Relaxed crystal structures

CuAlSeS (I212121), relaxed in HSE06:
{"group": "I2_12_12_1", "cell": {"a": 5.469, "b": 5.501, "c": 10.763}, "sites": [["Cu", "4c", 0, 0.25, 0.3885], ["Al", "4c", 0, 0.25, 0.8797], ["Se", "4a", 0.2518, 0, 0.25], ["S", "4b", 0.25, 0.4835, 0]]}

LiCuAl2Se2S2 (C2), relaxed in HSE06:
{"group": "I2", "cell": {"a": 5.621, "b": 10.665, "c": 5.53, "beta": 89.21}, "sites": [["Cu", "2a", 0, 0.988, 0], ["Al", "2a", 0, 0.4971, 0], ["Li", "2b", 0.5, 0.2654, 0], ["Al", "2b", 0.5, 0.7553, 0], ["Se", "4c", 0.2481, 0.1237, 0.2564], ["S", "4c", 0.7248, 0.8771, 0.2442]]}

CuBe2AlSe4 (I-4), relaxed in HSE06:
{"group": "I-4", "cell": {"a": 5.382, "c": 10.648}, "sites": [["Cu", "2a", 0, 0, 0], ["Be", "2b", 0, 0, 0.5], ["Al", "2c", 0, 0.5, 0.25], ["Be", "2d", 0, 0.5, 0.75], ["Se", "8g", 0.2769, 0.2522, 0.1247]]}

Li3Cu2Al5Se4S6 (C222), relaxed in HSE06:
{"group": "C222", "cell": {"a": 26.55, "b": 5.54, "c": 5.545}, "sites": [["Li", "2a", 0, 0, 0], ["Li", "4e", 0.6116, 0, 0], ["Cu", "4f", 0.7024, 0, 0.5], ["Al", "2c", 0.5, 0, 0.5], ["Al", "4f", 0.1056, 0, 0.5], ["Al", "4e", 0.2028, 0, 0], ["Se", "8l", 0.0543, 0.2571, 0.2566], ["S", "8l", 0.1559, 0.7741, 0.2572], ["S", "4k", 0.25, 0.25, 0.2328]]}

CuZn3AlSe2S3 (C222), relaxed in HSE06:
{"group": "C222", "cell": {"a": 27.231, "b": 5.497, "c": 5.523}, "sites": [["Zn", "2a", 0, 0, 0], ["Zn", "4e", 0.6092, 0, 0], ["Cu", "4f", 0.7038, 0, 0.5], ["Zn", "2c", 0.5, 0, 0.5], ["Zn", "4f", 0.1078, 0, 0.5], ["Al", "4e", 0.2039, 0, 0], ["Se", "8l", 0.0542, 0.2524, 0.2503], ["S", "8l", 0.1576, 0.759, 0.2462], ["S", "4k", 0.25, 0.25, 0.2379]]}

BeS (F-43m), relaxed in HSE06:
{"group": "F-43m", "cell": {"a": 4.855}, "sites": [["Be", "4a", 0, 0, 0], ["S", "4c", 0.25, 0.25, 0.25]]}

Cu3TaSe2S2 (Cmm2), relaxed in HSE06:
{"group": "Cmm2", "cell": {"a": 7.871, "b": 8.152, "c": 5.66}, "sites": [["Ta", "2a", 0, 0, 0], ["Cu", "2a", 0, 0, 0.5042], ["Cu", "4c", 0.25, 0.25, 0.9893], ["Se", "4d", 0.2534, 0, 0.2445], ["S", "4e", 0, 0.2287, 0.7629]]}

CuMgZn2AlSe2S3 (C2221), relaxed in HSE06:
{"group": "C222_1", "cell": {"a": 27.444, "b": 5.544, "c": 5.581}, "sites": [["Cu", "4a", 0.9542, 0, 0], ["Mg", "4a", 0.3606, 0, 0], ["Zn", "4a", 0.7485, 0, 0], ["Zn", "4a", 0.1423, 0, 0], ["Al", "4a", 0.5451, 0, 0], ["Se", "8c", 0.8033, 0.2424, 0.2502], ["S", "8c", 0.9095, 0.7521, 0.2684], ["S", "4b", 0, 0.2638, 0.25]]}

LiCuZnAl2Se2S3 (C2221), relaxed in HSE06:
{"group": "C222_1", "cell": {"a": 26.729, "b": 5.487, "c": 5.594}, "sites": [["Cu", "4a", 0.9531, 0, 0], ["Li", "4a", 0.3616, 0, 0], ["Zn", "4a", 0.7486, 0, 0], ["Al", "4a", 0.1432, 0, 0], ["Al", "4a", 0.547, 0, 0], ["Se", "8c", 0.8051, 0.244, 0.2492], ["S", "8c", 0.9067, 0.7582, 0.2722], ["S", "4b", 0, 0.2671, 0.25]]}

Cu2Zn5BeAl2Se4S6 (C222), relaxed in HSE06:
{"group": "C222", "cell": {"a": 26.922, "b": 5.447, "c": 5.465}, "sites": [["Zn", "2a", 0, 0, 0], ["Zn", "4e", 0.6057, 0, 0], ["Cu", "4f", 0.7021, 0, 0.5], ["Be", "2c", 0.5, 0, 0.5], ["Zn", "4f", 0.1045, 0, 0.5], ["Al", "4e", 0.2031, 0, 0], ["Se", "8l", 0.0496, 0.268, 0.2664], ["S", "8l", 0.1553, 0.7601, 0.2445], ["S", "4k", 0.25, 0.25, 0.2401]]}

Cu2Zn5BeAl2Se4S6 (C2), relaxed in HSE06:
{"group": "C2", "cell": {"a": 5.466, "b": 26.946, "c": 5.437, "beta": 90.11}, "sites": [["Zn", "2a", 0, 0, 0], ["Zn", "2b", 0, 0.4995, 0.5], ["Be", "2b", 0, 0.105, 0.5], ["Zn", "2a", 0, 0.6048, 0], ["Al", "2a", 0, 0.1967, 0], ["Cu", "2b", 0, 0.6962, 0.5], ["Zn", "2b", 0, 0.8903, 0.5], ["Zn", "2a", 0, 0.3875, 0], ["Al", "2a", 0, 0.7917, 0], ["Cu", "2b", 0, 0.2906, 0.5], ["Se", "4c", 0.2362, 0.0553, 0.2679], ["Se", "4c", 0.2542, 0.9444, 0.7527], ["S", "4c", 0.7748, 0.1494, 0.2633], ["S", "4c", 0.2526, 0.2439, 0.2366], ["S", "4c", 0.7586, 0.8386, 0.7513]]}
